Relaxed surfaces of P8Mg8Th6N6Na2HRb (R3m)

Miller indices refer to the conventional cell with roughly a = 4.1 Å, c = 127.3 Å. A slab's termination, or an adsorbate's site, needn't be the most stable one. Unless it was free, the lattice is the bulk crystal's, which may come from another functional.

A (0001) slab (1 H, 8 Mg, 6 N, 2 Na, 8 P, 1 Rb and 6 Th atoms), relaxed in r2SCAN+rVV10 with the first 25 atoms held:
32
Lattice="4.1468 0 0 -2.0734 3.5912 0 0 0 56.3585" pbc="T T F"
Mg 0 2.394 12.658
P 2.073 1.197 13.466
Th 0 0 15.517
N 0 2.394 16.069
N 0 0 17.869
Th 0 2.394 18.369
P 2.073 1.197 20.502
Mg 0 0 21.206
Mg 2.073 1.197 23.124
P 0 0 23.918
Th 0 2.394 25.971
N 2.073 1.197 26.522
N 0 2.394 28.323
Th 2.073 1.197 28.823
P 0 0 30.955
Mg 0 2.394 31.66
Mg 0 0 33.577
P 0 2.394 34.371
Th 2.073 1.197 36.425
N 0 0 36.976
N 2.073 1.197 38.776
Th 0 0 39.276
P 0 2.394 41.407
Mg 2.073 1.197 42.122
Mg 0 2.394 44.023
Rb 0 0 7.915
P 0 2.394 10.025
Mg 2.073 1.197 10.767
P 2.073 1.197 44.817
Na 0 0 46.125
Na 2.073 1.197 48.276
H 0 0 48.397

A (1 0 -1 10) slab (4 H, 32 Mg, 24 N, 8 Na, 32 P, 4 Rb and 24 Th atoms), relaxed in r2SCAN+rVV10 with the first 85 atoms held:
128
Lattice="4.1468 0 0 0 44.8664 0 0 0 33.5164" pbc="T T F"
P 0 4.782 12.349
N 2.073 9.345 12.328
N 2.073 18.323 12.327
P 0 22.915 12.298
P 2.073 26.527 12.54
N 0 31.091 12.518
Th 2.073 7.078 12.956
Mg 0 2.177 13.07
Th 0 28.825 13.146
Mg 2.073 15.048 13.233
Th 0 10.146 13.348
Mg 2.073 23.913 13.263
Mg 0 36.787 13.426
Th 2.073 31.892 13.538
Na 2.073 40.997 13.502
P 2.073 12.521 13.933
N 0 7.929 13.962
P 0 34.265 14.124
P 0 16.133 14.175
N 2.073 20.697 14.154
N 2.073 29.676 14.152
P 2.073 37.896 14.361
H 0 41.652 14.563
Th 2.073 18.431 14.781
Mg 0 4.642 14.872
Mg 0 13.519 14.899
Rb 2.073 44.652 14.974
Mg 2.073 26.4 15.059
Mg 2.073 35.274 15.087
Th 0 21.498 15.174
Na 0 39.411 15.183
P 0 2.111 15.573
P 2.073 5.74 15.81
N 0 10.303 15.789
N 0 19.282 15.788
P 2.073 23.873 15.759
P 0 27.485 16.001
N 2.073 32.049 15.979
Th 0 8.036 16.417
Mg 2.073 3.135 16.531
Th 2.073 29.783 16.607
Mg 0 16.006 16.694
Mg 0 24.872 16.724
Th 2.073 11.104 16.809
Mg 2.073 37.745 16.887
Th 0 32.851 17
Na 0 41.955 16.963
N 2.073 8.887 17.423
P 0 13.479 17.394
P 2.073 17.091 17.636
N 0 21.655 17.615
N 0 30.634 17.613
P 2.073 35.224 17.585
P 0 38.854 17.822
H 2.073 42.61 18.024
Th 0 19.389 18.242
Mg 2.073 5.6 18.333
Rb 0 0.744 18.435
Mg 2.073 14.478 18.36
Mg 0 27.358 18.52
Mg 0 36.232 18.548
Th 2.073 22.457 18.635
Na 2.073 40.369 18.644
P 2.073 3.069 19.034
N 2.073 20.24 19.249
P 0 24.831 19.22
P 0 6.698 19.271
N 2.073 11.261 19.25
N 0 33.007 19.44
P 2.073 28.443 19.462
Th 2.073 8.994 19.878
Mg 0 4.094 19.992
Th 0 30.741 20.068
Mg 2.073 16.965 20.155
Mg 2.073 25.83 20.185
Th 0 12.062 20.27
Mg 0 38.703 20.348
Na 2.073 42.913 20.424
Th 2.073 33.809 20.461
N 0 9.846 20.884
P 2.073 14.437 20.855
P 0 36.182 21.046
P 0 18.049 21.097
N 2.073 22.614 21.076
N 2.073 31.592 21.074
Rb 2.073 44.724 5.818
Mg 0 3.033 7.901
P 0 0.563 8.03
P 2.073 4.134 8.674
N 0 8.417 9.239
Mg 2.073 1.372 9.287
Th 0 6.285 9.715
Mg 0 14.092 9.929
Th 2.073 9.275 9.957
P 0 11.625 10.373
N 2.073 6.966 10.617
P 2.073 15.291 10.621
Rb 0 43.754 10.807
N 0 19.741 11.002
Mg 2.073 3.72 11.283
Mg 2.073 12.551 11.408
Th 0 17.596 11.473
Th 2.073 20.59 11.742
Mg 0 25.336 11.76
P 2.073 1.176 11.881
H 0 43.431 21.118
P 2.073 39.768 21.379
Mg 0 15.605 21.66
Th 2.073 20.334 21.664
Th 0 23.331 21.936
Mg 2.073 28.375 21.995
Mg 2.073 37.224 22.113
N 0 21.195 22.406
Na 0 41.337 22.383
P 2.073 25.656 22.791
N 2.073 33.991 22.795
P 0 29.326 23.018
Na 0 44.41 23.279
Mg 0 26.854 23.485
Th 2.073 31.689 23.467
Th 0 34.696 23.703
Mg 2.073 39.643 24.002
H 2.073 44.084 23.984
N 0 32.556 24.174
P 2.073 36.918 24.694
P 0 40.562 25.106
Mg 0 38.101 25.467
Na 2.073 42.354 25.572

A (10-14) slab (3 H, 24 Mg, 18 N, 6 Na, 24 P, 3 Rb and 18 Th atoms), relaxed in r2SCAN+rVV10 with the first 36 atoms held:
96
Lattice="4.1468 0 0 0 43.5043 0 0 0 26.3112" pbc="T T F"
N 0 17.118 11.183
N 2.073 27.64 11.222
Mg 2.073 3.206 11.519
Mg 0 13.741 11.557
Mg 2.073 24.262 11.596
Mg 0 34.777 11.637
P 2.073 0.596 11.808
P 0 11.134 11.846
P 2.073 21.656 11.885
P 0 32.176 11.925
Na 2.073 38.92 12.382
P 0 4.141 12.62
P 2.073 14.662 12.66
P 0 25.183 12.699
P 2.073 35.722 12.736
Mg 0 1.455 12.918
Mg 2.073 11.966 12.958
Mg 0 22.488 12.997
Mg 2.073 33.018 13.036
N 2.073 8.649 13.325
N 0 19.171 13.365
N 2.073 29.693 13.404
H 0 39.399 13.533
Th 2.073 6.311 13.584
Th 0 16.834 13.623
Th 2.073 27.356 13.663
Na 0 37.087 13.789
Rb 2.073 42.295 14.417
Th 0 9.278 14.46
Th 2.073 19.8 14.499
Th 0 30.322 14.539
N 0 6.992 14.713
N 2.073 17.514 14.753
N 0 28.036 14.792
Mg 0 3.602 15.089
Mg 2.073 14.136 15.127
P 0 0.476 7.895
Mg 0 2.937 7.973
P 2.073 10.796 8.245
Mg 2.073 13.292 8.151
Mg 0 23.837 8.18
Mg 2.073 34.242 8.158
P 0 21.349 8.254
P 2.073 31.775 8.259
Na 0 38.251 8.595
P 2.073 3.948 9.002
P 0 14.407 9.047
P 0 35.397 9.017
P 2.073 24.939 9.089
Mg 2.073 1.152 9.24
Mg 0 11.517 9.314
Mg 2.073 22.051 9.34
Mg 0 32.462 9.363
H 2.073 39.003 9.957
N 0 8.139 10.147
N 2.073 18.711 10.099
N 0 29.238 10.148
Th 0 5.954 10.245
Th 2.073 16.528 10.206
Th 0 27.055 10.244
Na 2.073 36.689 10.182
Rb 0 41.863 10.317
Th 2.073 8.916 10.834
Th 0 19.471 10.82
Th 2.073 29.989 10.873
N 2.073 6.498 11.289
Mg 0 24.756 15.153
Mg 2.073 35.311 15.269
P 2.073 11.49 15.565
P 0 22.027 15.608
P 2.073 32.565 15.61
P 0 0.968 15.676
P 2.073 4.477 16.277
P 0 14.96 16.32
P 2.073 25.522 16.373
Mg 2.073 2.016 16.452
Mg 0 12.494 16.527
Mg 2.073 23.061 16.533
Na 0 38.874 16.499
P 0 36.057 16.588
Mg 0 33.521 16.653
N 0 9.076 16.918
Th 0 6.587 17.012
N 2.073 19.584 16.954
N 0 30.141 16.975
H 2.073 40.294 17.049
Th 2.073 17.111 17.063
Th 0 27.687 17.128
Th 2.073 9.463 17.821
Th 0 19.989 17.847
N 2.073 7.354 17.889
N 0 17.868 17.912
Th 2.073 30.585 17.872
N 2.073 28.448 17.975
Rb 0 42.175 17.977
Na 2.073 35.507 18.447

A (10-11) slab (3 H, 24 Mg, 18 N, 6 Na, 24 P, 3 Rb and 18 Th atoms), relaxed in r2SCAN+rVV10 with the first 36 atoms held:
96
Lattice="4.1468 0 0 -2.0734 43.2566 0 0 0 26.5771" pbc="T T F"
Mg 0 11.439 11.447
P 0 14.149 11.372
N 0 8.102 11.54
Th 0 5.751 11.605
Rb 2.073 41.444 11.814
Mg 2.073 34.28 12.013
P 2.073 31.665 12.085
P 2.073 24.632 12.28
N 2.073 18.585 12.447
Mg 2.073 21.921 12.355
Th 2.073 16.235 12.512
Th 2.073 8.635 12.723
N 2.073 6.336 12.786
Mg 2.073 2.927 12.881
P 2.073 0.301 12.953
Na 0 38.348 13.098
P 0 35.132 13.187
Mg 0 32.412 13.262
Th 0 26.718 13.42
N 0 29.068 13.354
Th 0 19.118 13.63
N 0 16.819 13.694
Mg 0 13.422 13.788
P 0 10.801 13.86
Mg 0 1.066 14.13
P 0 3.767 14.055
Na 2.073 36.405 14.349
H 2.073 38.73 14.285
Th 2.073 29.601 14.537
N 2.073 27.302 14.601
Mg 2.073 23.904 14.695
P 2.073 21.283 14.768
Mg 2.073 11.538 15.037
P 2.073 14.249 14.962
N 2.073 8.202 15.13
Th 2.073 5.851 15.195
Rb 2.073 0.563 6.688
Th 2.073 5.844 8.266
N 2.073 7.976 8.371
P 0 31.515 8.447
Mg 0 33.99 8.533
P 0 24.791 8.637
Mg 0 22.43 8.678
P 0 0.265 9.082
N 0 6.199 9.18
Th 0 16.278 9.178
Th 0 8.657 9.264
N 0 18.404 9.266
P 2.073 35.113 9.434
Mg 0 2.685 9.452
Na 2.073 38.036 9.493
Mg 2.073 32.127 9.56
Th 2.073 26.616 10.007
N 2.073 16.623 10.094
P 2.073 10.779 10.173
Th 2.073 19.087 10.174
N 2.073 28.803 10.15
Mg 2.073 13.237 10.257
P 2.073 3.733 10.365
Mg 2.073 0.72 10.466
Na 0 36.26 10.717
H 0 38.607 10.759
Th 0 29.529 10.885
P 0 21.285 10.962
Mg 0 24.014 11.037
N 0 27.038 11.146
Mg 0 34.554 15.68
P 0 31.752 15.835
N 0 18.837 15.911
Rb 0 41.467 15.867
N 0 6.537 16.036
Mg 0 21.845 16.015
P 0 24.585 16.069
Th 0 8.695 16.162
Th 0 16.328 16.176
Mg 0 3.225 16.542
P 0 0.546 16.706
Na 2.073 38.263 16.765
N 2.073 17.073 16.915
Th 2.073 26.767 16.883
Mg 2.073 32.738 16.862
Th 2.073 19.254 17.044
N 2.073 29.204 16.963
P 2.073 35.212 16.974
Mg 2.073 13.614 17.44
H 0 38.538 17.426
P 2.073 10.726 17.495
Mg 2.073 1.466 17.711
P 2.073 3.956 17.737
N 0 27.432 17.802
Th 0 29.563 17.892
P 0 21.09 18.419
Mg 0 23.45 18.356
Na 0 36.368 18.387
Mg 0 11.773 18.46
P 0 14.271 18.553

A (10-17) slab (3 H, 24 Mg, 18 N, 6 Na, 24 P, 3 Rb and 18 Th atoms), relaxed in r2SCAN+rVV10 with the first 38 atoms held:
96
Lattice="4.1468 0 0 -2.0734 44.0445 0 0 0 26.4655" pbc="T T F"
Na 0 33.314 11.261
P 0 7.289 11.427
N 2.073 25.913 11.476
Rb 2.073 38.555 11.464
Mg 0 18.699 11.654
Mg 0 43.405 11.744
Th 2.073 23.604 11.923
P 2.073 10.87 11.952
P 0 40.826 12.243
N 0 15.422 12.289
Mg 2.073 8.208 12.468
Th 0 26.631 12.556
Th 0 13.114 12.737
P 0 0.381 12.765
Mg 2.073 31.52 12.828
N 0 24.373 12.993
N 2.073 4.932 13.103
Na 0 35.71 13.235
P 2.073 28.951 13.325
Mg 2.073 41.773 13.279
Th 2.073 16.141 13.369
Th 2.073 2.623 13.55
Mg 0 21.037 13.64
N 2.073 13.883 13.807
P 0 32.551 13.847
P 0 18.462 14.139
Th 0 5.65 14.183
H 2.073 36.28 14.344
Mg 0 29.88 14.365
Mg 2.073 10.546 14.453
N 0 3.392 14.62
P 2.073 22.044 14.664
Na 2.073 33.997 14.786
P 2.073 7.972 14.952
N 0 26.596 15.001
Rb 0 39.239 14.99
Mg 2.073 19.382 15.18
Mg 0 0.044 15.269
Mg 2.073 18.837 7.92
P 0 10.324 8.426
N 0 25.18 8.362
Mg 2.073 42.681 8.366
P 2.073 40.197 8.519
Th 0 23.044 8.608
Mg 0 8.006 8.982
N 2.073 14.614 9.108
Th 2.073 26.022 9.125
P 0 43.915 9.163
Mg 0 30.773 9.341
Th 2.073 12.379 9.388
N 2.073 23.574 9.468
Na 2.073 34.975 9.636
P 0 28.297 9.67
Mg 0 40.974 9.681
N 0 4.163 9.901
Th 0 15.376 9.888
P 2.073 31.9 10.144
Th 0 1.947 10.219
Mg 2.073 20.432 10.213
N 0 13.09 10.411
P 2.073 17.882 10.36
Th 2.073 4.909 10.731
Mg 2.073 29.168 10.801
Mg 0 9.981 10.923
H 0 35.532 10.861
P 0 21.411 11.106
N 2.073 2.641 11.204
Th 0 24.199 15.521
P 0 11.452 15.674
N 2.073 16.121 15.656
Th 2.073 27.19 15.918
P 2.073 41.493 16.047
Mg 0 8.772 16.061
Th 2.073 13.869 16.212
N 2.073 25.095 16.209
P 2.073 1.039 16.34
Mg 0 32.27 16.426
N 0 5.686 16.51
Th 0 16.842 16.69
Mg 0 42.649 16.737
Th 0 3.331 17.013
N 0 14.614 17.017
P 0 29.605 16.959
Na 2.073 36.113 17.113
Th 2.073 6.33 17.521
H 0 37.363 17.497
P 2.073 33.212 17.592
P 2.073 18.726 17.683
N 2.073 4.139 17.795
Mg 2.073 30.644 17.769
P 0 22.475 17.91
Mg 0 10.716 18.072
Mg 2.073 21.159 18.064
P 0 8.396 18.578
Rb 2.073 39.415 18.583
Na 0 33.773 19.309

A (01-12) slab (3 H, 24 Mg, 18 N, 6 Na, 24 P, 3 Rb and 18 Th atoms), relaxed in r2SCAN+rVV10 with the first 36 atoms held:
96
Lattice="4.1468 0 0 0 43.3063 0 0 0 26.3077" pbc="T T F"
P 2.073 24.306 11.147
P 0 3.366 11.186
P 2.073 31.331 11.536
P 0 10.391 11.575
Mg 0 13.009 11.72
Mg 2.073 33.943 11.68
N 0 16.403 11.908
Th 0 18.699 12.035
Rb 2.073 41.099 12.077
Th 2.073 5.347 12.495
Th 0 26.29 12.456
N 2.073 7.696 12.625
N 0 28.637 12.585
Mg 2.073 11.029 12.809
Mg 0 31.978 12.77
P 0 34.695 12.921
P 2.073 13.736 12.959
Na 0 37.907 13.099
P 2.073 20.762 13.348
P 0 43.111 13.387
Mg 0 2.427 13.532
Mg 2.073 23.381 13.493
N 0 5.832 13.721
N 2.073 26.774 13.681
Th 0 8.129 13.848
Th 2.073 29.071 13.808
Na 2.073 35.867 14.185
Th 0 15.72 14.268
H 2.073 38.189 14.313
N 0 18.068 14.398
Mg 2.073 0.469 14.623
Mg 0 21.4 14.583
P 0 24.107 14.732
P 2.073 3.167 14.772
P 0 31.132 15.121
P 2.073 10.193 15.161
Rb 0 0.486 7.17
P 2.073 10.548 8.011
P 0 31.403 7.976
Mg 0 33.882 8.169
Mg 2.073 13.024 8.334
Th 2.073 18.807 8.798
N 0 17.871 8.879
Mg 2.073 32.015 9.047
Mg 0 11.139 9.13
Th 2.073 26.603 9.124
Th 0 5.654 9.179
P 2.073 34.93 9.151
P 0 14.022 9.369
P 2.073 0.104 9.531
N 0 7.725 9.531
N 2.073 28.65 9.534
Na 2.073 37.863 9.476
P 0 21.045 9.57
N 0 26.748 10.017
Mg 2.073 2.492 10.13
N 2.073 5.843 10.088
Mg 0 23.458 10.068
Th 2.073 8.474 10.282
Th 0 29.422 10.253
Na 0 35.983 10.527
Th 2.073 15.899 10.791
H 0 38.306 10.752
Mg 2.073 21.491 10.944
Mg 0 0.468 10.95
N 2.073 18.265 11.017
N 2.073 16.186 15.279
Mg 2.073 12.923 15.35
Mg 0 33.885 15.353
Th 2.073 18.53 15.521
Th 0 5.052 16.031
Th 2.073 25.95 16.034
Mg 0 10.978 16.245
N 2.073 28.657 16.239
Mg 2.073 31.944 16.232
Rb 0 40.846 16.16
N 0 7.779 16.308
N 2.073 5.865 16.718
P 0 13.415 16.719
P 2.073 34.393 16.703
N 0 26.745 16.764
Na 2.073 37.507 16.762
P 0 20.447 16.946
Th 0 28.791 17.147
Mg 2.073 2.422 17.219
Th 2.073 7.881 17.198
Mg 0 23.297 17.167
P 2.073 43.083 17.172
N 0 16.589 17.407
Th 2.073 15.633 17.496
H 0 37.673 17.45
Mg 2.073 21.437 17.972
Mg 0 0.676 18.199
P 2.073 23.928 18.247
Na 0 35.454 18.188
P 0 3.199 18.373
